Relaxed structures from a DFT study of interstitial N at the coincidence interface of tetragonal WSi2(110) with Ta-terminated WC-type TaN(0001)

They can include metastable forms and reference structures, such as a clean host or a free molecule. Learned potentials proposed many of the starting structures, and made any amorphous part.

A periodic cell (N28Si48Ta36W24), relaxed in r2SCAN with the first 30 atoms held:
136
Lattice="9.0291 0 0 4.4596 7.8509 0 -0.1231 0.2119 24.719" pbc="T T T"
Si 3.441 1.453 0.026
Si 12.507 6.702 0.018
N 5.983 5.327 20.612
N 1.55 2.692 20.703
N 4.555 2.67 20.68
N 7.56 2.696 20.681
N 3.017 5.288 20.718
N 9.033 5.284 20.68
N 4.517 7.924 20.723
N 7.547 7.917 20.694
N 10.522 7.92 20.73
Ta 7.423 4.5 22.035
Ta 6.108 1.781 22.132
Ta 4.52 4.399 22.071
Ta 9.045 6.99 22.148
Ta 6.052 7.072 22.096
Ta 3.102 1.817 22.225
Ta 9.1 1.89 22.154
Ta 10.508 4.349 22.18
Ta 12.052 7.009 22.234
Si 5.632 5.585 24.294
Si 10.167 2.918 24.442
Si 5.564 3.06 24.399
Si 10.132 5.704 24.447
Si 7.736 6.951 24.427
W 5.571 0.404 24.542
Si 7.836 1.638 24.463
W 3.317 4.338 24.533
W 1.064 0.369 24.561
W 7.966 4.25 24.55
Si 6.861 3.467 2.025
Si 4.59 4.771 2.045
Si 9.098 4.766 2.05
Si 2.324 0.831 2.122
Si 6.854 0.85 2.06
W 9.116 2.143 2.084
W 4.607 2.168 2.077
Si 2.331 3.469 2.06
W 6.836 6.072 2.067
W 11.33 6.078 2.092
Si 4.579 7.392 2.123
Si 9.071 7.387 2.065
W 5.737 0.211 4.342
Si 3.487 1.527 4.348
Si 7.995 1.528 4.337
Si 5.723 2.826 4.347
Si 10.222 2.822 4.335
W 3.457 4.136 4.337
W 7.971 4.136 4.339
Si 5.717 5.443 4.331
Si 7.943 6.741 4.328
W 1.226 0.205 4.356
Si 10.221 5.446 4.358
Si 12.451 6.744 4.354
Si 2.336 0.878 6.626
Si 6.859 0.878 6.614
W 4.601 2.186 6.609
W 9.112 2.188 6.612
Si 2.334 3.501 6.596
Si 6.862 3.503 6.617
Si 4.568 4.798 6.602
Si 9.085 4.797 6.622
W 6.829 6.119 6.601
W 11.343 6.117 6.621
Si 4.565 7.431 6.616
Si 9.094 7.431 6.61
Si 5.719 5.495 8.836
Si 7.935 6.774 8.845
W 5.755 0.245 8.905
W 1.227 0.26 8.87
Si 3.472 1.556 8.87
Si 8.003 1.565 8.926
Si 5.724 2.857 8.876
Si 10.229 2.873 8.902
W 3.444 4.164 8.859
W 7.965 4.175 8.873
Si 10.218 5.479 8.911
Si 12.471 6.789 8.908
Si 4.583 4.883 10.935
Si 9.01 7.484 11.014
W 4.585 2.235 11.086
W 9.117 2.352 11.141
W 6.802 6.135 11.098
W 11.351 6.127 11.138
Si 2.236 0.835 11.165
Si 7.004 0.843 11.225
Si 2.422 3.538 11.238
Si 6.764 3.546 11.211
Si 9.048 4.916 11.267
Si 4.551 7.473 11.442
N 4.543 0.844 12.672
Ta 2.93 1.886 13.473
Ta 6.122 1.908 13.485
Ta 4.496 4.447 13.456
Ta 7.608 4.397 13.55
Ta 10.471 4.397 13.539
Ta 9.059 6.817 13.486
Ta 6.055 7.038 13.595
Ta 11.986 7.033 13.625
Ta 9.062 1.647 13.658
N 4.54 2.667 14.949
N 7.572 2.65 15.028
N 1.502 2.654 15.034
N 9.047 5.241 15.05
N 3.009 5.273 14.979
N 6.025 5.278 14.967
N 7.505 7.885 14.996
N 10.525 7.875 15.009
N 4.5 7.845 15.074
Ta 3.042 1.786 16.392
Ta 6.05 1.786 16.393
Ta 4.527 4.399 16.378
Ta 7.537 4.396 16.408
Ta 10.549 4.392 16.422
Ta 6.017 7.017 16.425
Ta 9.023 7.024 16.398
Ta 12.031 7.016 16.446
Ta 9.06 1.783 16.454
N 4.538 2.661 17.826
N 7.547 2.663 17.849
N 6.021 5.278 17.824
N 9.041 5.285 17.843
N 7.524 7.909 17.84
N 10.521 7.901 17.85
N 1.542 2.664 17.864
N 3.017 5.281 17.85
N 4.498 7.897 17.872
Ta 4.524 4.42 19.245
Ta 7.532 4.421 19.248
Ta 3.053 1.801 19.285
Ta 6.058 1.802 19.27
Ta 9.064 1.8 19.298
Ta 10.55 4.422 19.291
Ta 6.013 7.043 19.263
Ta 9.03 7.032 19.276
Ta 12.035 7.037 19.309

A periodic cell (N28Si48Ta36W24), relaxed in r2SCAN with the first 30 atoms held:
136
Lattice="9.0291 0 0 4.4596 7.8509 0 -0.1231 0.2119 24.719" pbc="T T T"
Si 3.441 1.453 0.026
Si 12.507 6.702 0.018
N 5.983 5.327 20.612
N 1.55 2.692 20.703
N 4.555 2.67 20.68
N 7.56 2.696 20.681
N 3.017 5.288 20.718
N 9.033 5.284 20.68
N 4.517 7.924 20.723
N 7.547 7.917 20.694
N 10.522 7.92 20.73
Ta 7.423 4.5 22.035
Ta 6.108 1.781 22.132
Ta 4.52 4.399 22.071
Ta 9.045 6.99 22.148
Ta 6.052 7.072 22.096
Ta 3.102 1.817 22.225
Ta 9.1 1.89 22.154
Ta 10.508 4.349 22.18
Ta 12.052 7.009 22.234
Si 5.632 5.585 24.294
Si 10.167 2.918 24.442
Si 5.564 3.06 24.399
Si 10.132 5.704 24.447
Si 7.736 6.951 24.427
W 5.571 0.404 24.542
Si 7.836 1.638 24.463
W 3.317 4.338 24.533
W 1.064 0.369 24.561
W 7.966 4.25 24.55
Si 6.886 3.45 2.02
Si 9.126 4.75 2.042
Si 4.616 4.755 2.038
Si 2.351 0.813 2.118
Si 6.881 0.834 2.054
W 9.143 2.127 2.076
W 4.633 2.152 2.068
Si 2.357 3.453 2.056
W 6.862 6.056 2.057
W 11.356 6.061 2.087
Si 4.606 7.375 2.118
Si 9.097 7.371 2.058
W 1.277 0.173 4.346
W 5.788 0.181 4.327
Si 3.536 1.496 4.338
Si 8.046 1.497 4.325
Si 5.771 2.795 4.337
Si 10.274 2.792 4.325
W 3.507 4.105 4.325
W 8.021 4.105 4.325
Si 5.764 5.411 4.317
Si 10.273 5.415 4.347
Si 7.993 6.71 4.313
Si 12.503 6.714 4.346
Si 2.41 0.836 6.61
Si 6.937 0.835 6.585
W 4.674 2.139 6.595
W 9.187 2.143 6.591
Si 2.41 3.456 6.598
Si 6.934 3.455 6.6
Si 4.638 4.754 6.586
Si 9.161 4.751 6.593
W 6.898 6.072 6.575
W 11.415 6.075 6.603
Si 4.64 7.389 6.616
Si 9.166 7.389 6.588
W 3.536 4.101 8.84
W 8.062 4.115 8.836
Si 5.8 5.429 8.815
Si 8.04 6.72 8.768
W 1.322 0.192 8.864
W 5.849 0.185 8.863
Si 3.56 1.5 8.893
Si 8.097 1.498 8.901
Si 5.809 2.788 8.851
Si 10.331 2.808 8.882
Si 10.32 5.408 8.891
Si 12.559 6.73 8.895
Si 9.142 7.372 10.925
Si 4.722 4.778 10.988
W 6.919 6.061 11
W 4.715 2.145 11.111
W 9.274 2.258 11.1
Si 6.978 3.34 11.083
W 11.471 6.037 11.129
Si 2.458 0.715 11.234
Si 2.524 3.456 11.243
Si 9.127 4.847 11.244
Si 6.991 0.796 11.343
Si 4.606 7.5 11.302
N 5.877 5.295 12.568
Ta 2.906 1.825 13.525
Ta 4.365 4.383 13.531
Ta 7.467 4.42 13.54
Ta 10.421 4.411 13.512
Ta 9.023 7.026 13.461
Ta 8.94 1.697 13.637
Ta 5.947 1.834 13.572
Ta 5.982 7.031 13.607
Ta 11.953 7.038 13.61
N 1.443 2.661 14.992
N 4.468 2.668 14.992
N 7.5 2.69 15.025
N 2.947 5.288 15.001
N 8.995 5.281 14.974
N 7.465 7.927 14.993
N 10.46 7.906 15.012
N 5.985 5.291 15.067
N 4.474 7.869 15.068
Ta 2.995 1.8 16.407
Ta 6.011 1.801 16.421
Ta 9.016 1.797 16.441
Ta 4.479 4.415 16.417
Ta 7.494 4.419 16.414
Ta 10.501 4.413 16.402
Ta 5.98 7.032 16.441
Ta 8.98 7.039 16.397
Ta 11.993 7.032 16.443
N 4.507 2.67 17.847
N 5.995 5.291 17.841
N 9.012 5.299 17.836
N 7.496 7.918 17.849
N 1.508 2.675 17.858
N 7.521 2.674 17.853
N 2.981 5.296 17.854
N 4.469 7.909 17.874
N 10.494 7.908 17.856
Ta 3.037 1.806 19.292
Ta 6.044 1.806 19.279
Ta 9.049 1.806 19.296
Ta 4.507 4.427 19.257
Ta 7.518 4.427 19.25
Ta 10.533 4.427 19.287
Ta 5.997 7.05 19.27
Ta 9.015 7.037 19.277
Ta 12.02 7.043 19.31

A periodic cell (N28Si48Ta36W24), relaxed in r2SCAN with the first 30 atoms held:
136
Lattice="9.0291 0 0 4.4596 7.8509 0 -0.1231 0.2119 24.719" pbc="T T T"
Si 3.441 1.453 0.026
Si 12.507 6.702 0.018
N 5.983 5.327 20.612
N 1.55 2.692 20.703
N 4.555 2.67 20.68
N 7.56 2.696 20.681
N 3.017 5.288 20.718
N 9.033 5.284 20.68
N 4.517 7.924 20.723
N 7.547 7.917 20.694
N 10.522 7.92 20.73
Ta 7.423 4.5 22.035
Ta 6.108 1.781 22.132
Ta 4.52 4.399 22.071
Ta 9.045 6.99 22.148
Ta 6.052 7.072 22.096
Ta 3.102 1.817 22.225
Ta 9.1 1.89 22.154
Ta 10.508 4.349 22.18
Ta 12.052 7.009 22.234
Si 5.632 5.585 24.294
Si 10.167 2.918 24.442
Si 5.564 3.06 24.399
Si 10.132 5.704 24.447
Si 7.736 6.951 24.427
W 5.571 0.404 24.542
Si 7.836 1.638 24.463
W 3.317 4.338 24.533
W 1.064 0.369 24.561
W 7.966 4.25 24.55
Si 6.868 3.432 2.02
Si 4.596 4.737 2.041
Si 9.106 4.731 2.048
Si 2.331 0.795 2.119
Si 6.861 0.816 2.058
W 4.614 2.134 2.076
W 9.122 2.108 2.08
Si 2.338 3.435 2.056
W 6.842 6.037 2.061
W 11.337 6.044 2.088
Si 4.587 7.357 2.121
Si 9.077 7.352 2.057
W 5.75 0.145 4.335
Si 3.498 1.46 4.34
Si 8.009 1.462 4.329
Si 5.734 2.76 4.343
Si 10.235 2.756 4.332
W 3.471 4.07 4.329
W 7.983 4.07 4.332
Si 5.729 5.377 4.322
Si 10.235 5.379 4.35
Si 7.954 6.675 4.319
Si 12.466 6.679 4.35
W 1.238 0.14 4.353
Si 2.352 0.781 6.623
Si 6.883 0.782 6.593
W 4.615 2.09 6.599
W 9.132 2.095 6.607
Si 2.356 3.404 6.587
Si 6.881 3.404 6.609
Si 4.586 4.704 6.592
Si 9.102 4.7 6.604
W 6.842 6.02 6.588
W 11.362 6.018 6.61
Si 4.585 7.34 6.623
Si 9.105 7.331 6.595
Si 5.741 5.364 8.826
Si 7.946 6.639 8.82
W 1.247 0.124 8.889
W 5.771 0.106 8.85
Si 3.498 1.423 8.881
Si 8.015 1.437 8.928
Si 5.739 2.708 8.853
Si 10.271 2.748 8.881
W 3.479 4.039 8.85
W 7.983 4.045 8.868
Si 10.248 5.343 8.887
Si 12.49 6.666 8.905
Si 4.599 4.743 10.942
Si 9.043 7.291 10.913
W 4.634 2.038 11.104
W 9.23 2.14 11.068
Si 6.76 3.429 11.111
W 6.821 5.975 11.118
W 11.377 5.965 11.141
Si 2.371 0.693 11.227
Si 2.454 3.366 11.234
Si 9.101 4.8 11.24
Si 6.822 0.649 11.259
Si 4.571 7.37 11.359
N 7.656 2.744 12.48
Ta 9.061 7.116 13.45
Ta 2.977 1.851 13.526
Ta 10.497 4.443 13.507
Ta 4.494 4.457 13.453
Ta 6.05 1.871 13.592
Ta 7.588 4.489 13.584
Ta 6.032 7.112 13.573
Ta 12.03 7.06 13.594
Ta 9.002 1.787 13.691
N 1.507 2.699 15.021
N 4.521 2.708 14.965
N 2.997 5.331 14.976
N 6.035 5.338 14.969
N 9.041 5.333 14.991
N 7.519 7.965 14.989
N 10.515 7.956 15.002
N 7.535 2.719 15.08
N 4.503 7.916 15.066
Ta 3.037 1.835 16.409
Ta 6.045 1.835 16.43
Ta 4.522 4.448 16.38
Ta 10.545 4.448 16.405
Ta 7.533 4.457 16.419
Ta 6.015 7.062 16.418
Ta 9.026 7.074 16.394
Ta 12.032 7.061 16.436
Ta 9.059 1.826 16.466
N 4.533 2.699 17.84
N 3.013 5.316 17.844
N 6.016 5.316 17.827
N 9.043 5.324 17.837
N 7.523 7.937 17.842
N 1.54 2.7 17.865
N 7.547 2.697 17.861
N 4.497 7.927 17.871
N 10.522 7.927 17.856
Ta 4.521 4.439 19.246
Ta 3.051 1.818 19.291
Ta 6.058 1.819 19.28
Ta 9.064 1.817 19.302
Ta 7.532 4.44 19.25
Ta 10.549 4.439 19.287
Ta 9.03 7.049 19.276
Ta 6.013 7.06 19.263
Ta 12.035 7.053 19.307

A periodic cell (N28Si48Ta36W24), relaxed in r2SCAN with the first 30 atoms held:
136
Lattice="9.0291 0 0 4.4596 7.8509 0 -0.1231 0.2119 24.719" pbc="T T T"
Si 3.441 1.453 0.026
Si 12.507 6.702 0.018
N 5.983 5.327 20.612
N 1.55 2.692 20.703
N 4.555 2.67 20.68
N 7.56 2.696 20.681
N 3.017 5.288 20.718
N 9.033 5.284 20.68
N 4.517 7.924 20.723
N 7.547 7.917 20.694
N 10.522 7.92 20.73
Ta 7.423 4.5 22.035
Ta 6.108 1.781 22.132
Ta 4.52 4.399 22.071
Ta 9.045 6.99 22.148
Ta 6.052 7.072 22.096
Ta 3.102 1.817 22.225
Ta 9.1 1.89 22.154
Ta 10.508 4.349 22.18
Ta 12.052 7.009 22.234
Si 5.632 5.585 24.294
Si 10.167 2.918 24.442
Si 5.564 3.06 24.399
Si 10.132 5.704 24.447
Si 7.736 6.951 24.427
W 5.571 0.404 24.542
Si 7.836 1.638 24.463
W 3.317 4.338 24.533
W 1.064 0.369 24.561
W 7.966 4.25 24.55
Si 6.821 3.456 2.017
Si 4.549 4.759 2.046
Si 2.285 0.821 2.116
Si 6.815 0.839 2.058
W 9.075 2.131 2.078
W 4.569 2.157 2.078
Si 2.291 3.458 2.051
Si 9.057 4.756 2.052
W 6.793 6.06 2.059
W 11.29 6.068 2.082
Si 4.539 7.383 2.12
Si 9.03 7.375 2.055
W 1.151 0.185 4.348
W 5.662 0.189 4.332
Si 3.411 1.507 4.342
Si 7.919 1.508 4.322
Si 5.644 2.805 4.347
Si 10.148 2.803 4.33
W 3.381 4.117 4.329
W 7.892 4.114 4.329
Si 5.639 5.422 4.323
Si 10.144 5.424 4.342
Si 7.866 6.72 4.319
Si 12.378 6.726 4.346
Si 2.226 0.848 6.617
Si 6.749 0.852 6.591
W 4.484 2.16 6.602
W 9.002 2.156 6.597
Si 2.226 3.471 6.592
Si 6.743 3.47 6.61
Si 4.454 4.765 6.597
Si 8.968 4.766 6.6
W 6.71 6.087 6.59
W 11.233 6.083 6.599
Si 4.458 7.403 6.612
Si 8.977 7.4 6.593
W 5.598 0.222 8.849
W 7.815 4.137 8.839
Si 10.064 5.434 8.846
Si 5.573 5.45 8.832
Si 7.785 6.734 8.83
W 1.074 0.215 8.875
Si 3.322 1.513 8.884
Si 7.835 1.529 8.893
Si 5.572 2.821 8.904
Si 10.071 2.825 8.873
W 3.303 4.119 8.871
Si 12.325 6.754 8.862
Si 8.875 7.409 10.939
Si 4.405 4.836 10.986
W 11.136 6.115 11.015
W 4.424 2.15 11.132
W 8.869 2.284 11.102
Si 2.154 3.299 11.129
W 6.642 6.068 11.105
Si 6.703 0.767 11.224
Si 8.93 4.861 11.222
Si 2.18 0.787 11.341
Si 6.62 3.505 11.259
Si 4.464 7.538 11.296
N 3.251 5.3 12.503
Ta 6.212 1.837 13.532
Ta 4.726 4.399 13.536
Ta 7.706 4.428 13.535
Ta 10.665 4.447 13.517
Ta 9.123 7.055 13.463
Ta 9.218 1.705 13.623
Ta 3.157 1.857 13.579
Ta 12.123 7.024 13.608
Ta 6.122 7.071 13.587
N 1.614 2.711 15.025
N 4.645 2.679 14.988
N 7.67 2.675 14.991
N 6.13 5.304 14.994
N 9.135 5.301 14.977
N 7.611 7.931 15.004
N 10.605 7.933 14.991
N 3.094 5.302 15.051
N 4.567 7.881 15.071
Ta 3.109 1.812 16.424
Ta 6.127 1.809 16.405
Ta 9.134 1.808 16.438
Ta 4.605 4.423 16.413
Ta 7.616 4.427 16.392
Ta 10.62 4.429 16.42
Ta 6.086 7.044 16.426
Ta 9.1 7.048 16.396
Ta 12.097 7.041 16.45
N 4.59 2.677 17.845
N 7.603 2.681 17.843
N 6.079 5.301 17.83
N 9.091 5.305 17.838
N 7.572 7.922 17.85
N 1.587 2.683 17.867
N 3.061 5.303 17.86
N 4.548 7.918 17.871
N 10.571 7.916 17.855
Ta 7.561 4.43 19.244
Ta 3.077 1.809 19.294
Ta 6.086 1.811 19.274
Ta 9.089 1.81 19.295
Ta 4.549 4.429 19.253
Ta 10.573 4.431 19.291
Ta 9.056 7.041 19.277
Ta 12.061 7.047 19.311
Ta 6.04 7.052 19.265

A periodic cell (N28Si48Ta36W24), relaxed in r2SCAN with the first 30 atoms held:
136
Lattice="9.0291 0 0 4.4596 7.8509 0 -0.1231 0.2119 24.719" pbc="T T T"
Si 3.441 1.453 0.026
Si 12.507 6.702 0.018
N 5.983 5.327 20.612
N 1.55 2.692 20.703
N 4.555 2.67 20.68
N 7.56 2.696 20.681
N 3.017 5.288 20.718
N 9.033 5.284 20.68
N 4.517 7.924 20.723
N 7.547 7.917 20.694
N 10.522 7.92 20.73
Ta 7.423 4.5 22.035
Ta 6.108 1.781 22.132
Ta 4.52 4.399 22.071
Ta 9.045 6.99 22.148
Ta 6.052 7.072 22.096
Ta 3.102 1.817 22.225
Ta 9.1 1.89 22.154
Ta 10.508 4.349 22.18
Ta 12.052 7.009 22.234
Si 5.632 5.585 24.294
Si 10.167 2.918 24.442
Si 5.564 3.06 24.399
Si 10.132 5.704 24.447
Si 7.736 6.951 24.427
W 5.571 0.404 24.542
Si 7.836 1.638 24.463
W 3.317 4.338 24.533
W 1.064 0.369 24.561
W 7.966 4.25 24.55
Si 6.89 3.481 2.024
Si 4.62 4.786 2.039
Si 9.128 4.78 2.042
Si 2.354 0.845 2.12
Si 6.885 0.864 2.053
W 4.636 2.182 2.066
W 9.149 2.159 2.077
Si 2.361 3.483 2.06
W 6.866 6.087 2.062
W 11.358 6.092 2.09
Si 4.608 7.405 2.118
Si 9.1 7.4 2.064
W 1.28 0.232 4.348
W 5.793 0.239 4.331
Si 3.542 1.554 4.339
Si 8.052 1.556 4.328
Si 10.28 2.85 4.329
Si 5.781 2.855 4.332
W 3.514 4.162 4.326
W 8.028 4.162 4.327
Si 5.773 5.47 4.33
Si 7.998 6.767 4.32
Si 12.509 6.771 4.344
Si 10.277 5.472 4.354
Si 2.417 0.913 6.608
Si 6.949 0.918 6.587
W 4.685 2.231 6.584
W 9.195 2.232 6.603
Si 2.421 3.543 6.595
Si 6.947 3.545 6.606
Si 4.651 4.841 6.597
Si 9.167 4.84 6.606
W 6.911 6.154 6.589
W 11.425 6.153 6.603
Si 4.645 7.468 6.611
Si 9.172 7.466 6.599
W 5.875 0.294 8.834
Si 3.602 1.612 8.813
Si 5.837 2.905 8.848
Si 5.818 5.543 8.845
W 1.331 0.3 8.853
Si 8.11 1.607 8.922
Si 10.342 2.921 8.885
W 3.56 4.221 8.852
W 8.076 4.234 8.879
Si 10.333 5.523 8.89
Si 8.049 6.837 8.855
Si 12.574 6.838 8.908
Si 2.5 1.023 10.972
W 4.731 2.252 11.035
Si 4.723 4.938 11.017
Si 9.27 7.556 10.973
W 9.291 2.342 11.119
Si 6.923 3.561 11.121
W 11.452 6.137 11.128
W 6.941 6.196 11.079
Si 7.053 0.943 11.331
Si 2.571 3.556 11.26
Si 9.141 4.926 11.261
Si 4.599 7.547 11.401
N 7.272 7.774 12.466
Ta 2.901 1.716 13.509
Ta 4.384 4.344 13.491
Ta 7.569 4.322 13.519
Ta 10.42 4.338 13.507
Ta 8.919 6.957 13.505
Ta 8.935 1.645 13.627
Ta 5.912 1.772 13.555
Ta 11.923 6.997 13.621
Ta 5.89 6.916 13.661
N 1.451 2.603 14.993
N 4.441 2.608 14.966
N 7.479 2.619 15.015
N 2.936 5.242 14.988
N 5.949 5.21 15.002
N 8.989 5.233 14.975
N 10.433 7.848 15.015
N 7.444 7.853 15.045
N 4.437 7.814 15.081
Ta 2.981 1.758 16.415
Ta 5.995 1.755 16.416
Ta 9.007 1.753 16.442
Ta 4.47 4.37 16.393
Ta 7.48 4.372 16.395
Ta 10.497 4.369 16.399
Ta 8.967 6.997 16.413
Ta 11.973 6.988 16.447
Ta 5.96 6.984 16.453
N 4.498 2.641 17.842
N 7.512 2.646 17.845
N 2.976 5.262 17.85
N 5.985 5.252 17.832
N 9.002 5.264 17.835
N 1.5 2.646 17.858
N 4.457 7.882 17.876
N 7.486 7.89 17.856
N 10.485 7.881 17.861
Ta 7.513 4.41 19.245
Ta 3.032 1.792 19.293
Ta 6.039 1.792 19.277
Ta 9.044 1.792 19.296
Ta 4.502 4.41 19.252
Ta 10.528 4.411 19.286
Ta 5.991 7.034 19.271
Ta 9.01 7.021 19.281
Ta 12.014 7.027 19.311

A periodic cell (N28Si48Ta36W24), relaxed in r2SCAN with the first 30 atoms held:
136
Lattice="9.0291 0 0 4.4596 7.8509 0 -0.1231 0.2119 24.719" pbc="T T T"
Si 3.441 1.453 0.026
Si 12.507 6.702 0.018
N 5.983 5.327 20.612
N 1.55 2.692 20.703
N 4.555 2.67 20.68
N 7.56 2.696 20.681
N 3.017 5.288 20.718
N 9.033 5.284 20.68
N 4.517 7.924 20.723
N 7.547 7.917 20.694
N 10.522 7.92 20.73
Ta 7.423 4.5 22.035
Ta 6.108 1.781 22.132
Ta 4.52 4.399 22.071
Ta 9.045 6.99 22.148
Ta 6.052 7.072 22.096
Ta 3.102 1.817 22.225
Ta 9.1 1.89 22.154
Ta 10.508 4.349 22.18
Ta 12.052 7.009 22.234
Si 5.632 5.585 24.294
Si 10.167 2.918 24.442
Si 5.564 3.06 24.399
Si 10.132 5.704 24.447
Si 7.736 6.951 24.427
W 5.571 0.404 24.542
Si 7.836 1.638 24.463
W 3.317 4.338 24.533
W 1.064 0.369 24.561
W 7.966 4.25 24.55
Si 6.835 3.473 2.019
Si 4.563 4.776 2.043
Si 9.071 4.773 2.048
Si 2.298 0.838 2.116
Si 6.828 0.855 2.055
W 9.089 2.149 2.078
W 4.582 2.174 2.075
Si 2.305 3.474 2.051
W 6.808 6.077 2.06
W 11.303 6.084 2.084
Si 4.552 7.399 2.119
Si 9.044 7.392 2.058
W 1.175 0.216 4.348
W 5.686 0.221 4.33
Si 3.436 1.538 4.34
Si 7.945 1.539 4.325
Si 5.672 2.837 4.342
Si 10.174 2.834 4.324
W 3.407 4.147 4.328
W 7.921 4.146 4.332
Si 5.666 5.453 4.321
Si 10.171 5.456 4.347
Si 7.891 6.75 4.319
Si 12.401 6.755 4.347
Si 2.26 0.892 6.615
Si 6.782 0.894 6.589
W 4.524 2.2 6.6
W 9.039 2.207 6.596
Si 2.262 3.518 6.587
Si 6.787 3.52 6.606
Si 4.496 4.814 6.591
Si 9.015 4.815 6.615
W 6.752 6.132 6.588
W 11.269 6.135 6.605
Si 4.494 7.445 6.609
Si 9.012 7.442 6.585
Si 7.923 1.59 8.844
W 3.354 4.188 8.841
Si 5.627 5.506 8.838
Si 7.834 6.783 8.828
W 1.123 0.271 8.86
W 5.65 0.254 8.864
Si 3.352 1.571 8.865
Si 5.623 2.889 8.87
Si 10.138 2.886 8.894
W 7.88 4.198 8.858
Si 10.137 5.496 8.906
Si 12.373 6.812 8.884
Si 4.462 4.924 10.944
Si 6.764 0.99 11
W 4.44 2.253 11.048
Si 8.784 7.579 10.952
W 8.941 2.352 11.113
W 6.707 6.144 11.112
W 11.288 6.168 11.145
Si 2.289 3.527 11.178
Si 6.639 3.558 11.242
Si 2.145 0.896 11.273
Si 8.967 4.936 11.267
Si 4.482 7.533 11.406
N 10.77 7.814 12.474
Ta 3.134 1.822 13.537
Ta 6.167 1.76 13.518
Ta 4.582 4.401 13.45
Ta 7.647 4.367 13.532
Ta 10.489 4.379 13.512
Ta 9.123 7.002 13.493
Ta 9.168 1.671 13.633
Ta 6.103 7.038 13.596
Ta 12.132 6.985 13.712
N 4.622 2.643 14.946
N 7.613 2.637 15.001
N 1.582 2.661 15.017
N 3.066 5.247 15.003
N 6.08 5.273 14.97
N 9.083 5.277 14.979
N 7.592 7.892 15.001
N 4.565 7.85 15.098
N 10.579 7.888 15.058
Ta 3.088 1.785 16.412
Ta 6.099 1.786 16.415
Ta 9.107 1.779 16.444
Ta 4.573 4.397 16.384
Ta 7.575 4.397 16.389
Ta 10.592 4.396 16.406
Ta 6.067 7.014 16.43
Ta 9.07 7.024 16.412
Ta 12.077 7.011 16.478
N 4.571 2.662 17.837
N 7.583 2.664 17.845
N 6.054 5.276 17.823
N 9.072 5.283 17.835
N 1.571 2.664 17.86
N 3.044 5.273 17.855
N 4.534 7.902 17.88
N 7.555 7.907 17.852
N 10.551 7.901 17.866
Ta 4.54 4.418 19.248
Ta 7.551 4.42 19.243
Ta 3.069 1.801 19.291
Ta 6.076 1.803 19.277
Ta 9.081 1.801 19.298
Ta 10.564 4.421 19.288
Ta 6.031 7.043 19.267
Ta 9.046 7.031 19.282
Ta 12.052 7.037 19.318
